Relaxed point defects in CaNi9Al9 (R3m)

Each is one defect in a periodic cell, named by the atoms that it adds and removes. Nearby atoms may have rearranged, and its site needn't be the most stable one. Unless it was free, the lattice is the bulk crystal's, which may come from another functional.

One interstitial He atom (Al27Ca3HeNi27), relaxed in r2SCAN with the lattice free:
58
Lattice="0 6.9996 0.0038 0 2.3238 -17.8445 -6.0684 -19.8229 17.835" pbc="T T T"
Ca 0 2.347 -17.763
Ni 0 4.656 -15.994
Al 0 6.989 -15.402
Ni 0 2.327 -14.573
Al 0 4.658 -13.666
Ni 0 6.991 -12.905
Al 0 2.327 -12.071
Ni -2.023 1.16 -11.213
Ni 0 4.66 -11.212
Al -2.023 -3.506 -10.423
Al 0 6.993 -10.415
Ni -2.023 -1.172 -9.587
Ni 0 2.328 -9.585
Al -2.023 1.163 -8.747
Al 0 4.663 -8.745
Ni -2.023 -3.501 -7.946
Ni 0 6.999 -7.94
Al -2.023 -1.169 -7.109
Al 0 2.331 -7.107
Ni -2.023 1.162 -6.257
Ni 0 4.662 -6.256
Al -4.047 -7.001 -5.471
Al -2.022 -3.501 -5.469
Al 0 6.997 -5.463
Ni -4.043 -4.665 -4.638
Ni -2.025 -1.165 -4.636
Ni 0 2.33 -4.634
Al -4.046 -9.333 -3.734
Al -2.023 1.166 -3.728
Al 0 4.666 -3.722
Ni -4.053 -6.994 -3.055
Ni -2.015 -3.494 -3.053
Ni 0 6.991 -3.048
Al -4.021 -4.652 -2.196
Al -2.047 -1.152 -2.194
Al 0 2.304 -2.193
He 0 4.667 -0.521
Ca -4.023 -7.016 0.077
Ca -2.045 -3.516 0.079
Ni -4.046 -11.669 1.843
Ni -2.022 -1.169 1.849
Al -4.046 -9.333 2.409
Al -2.022 -5.833 2.411
Ni -4.043 -6.999 3.268
Ni -2.025 -3.5 3.27
Al -4.046 -11.665 4.171
Al -2.023 -1.165 4.177
Ni -4.045 -9.332 4.926
Ni -2.023 -5.832 4.927
Al -4.045 -6.998 5.77
Al -2.023 -3.498 5.772
Ni -4.046 -11.663 6.626
Al -4.045 -9.329 7.42
Ni -4.045 -6.996 8.256
Al -4.046 -11.66 9.092
Ni -4.045 -9.325 9.897
Al -4.045 -6.992 10.733
Ni -4.045 -11.661 11.582
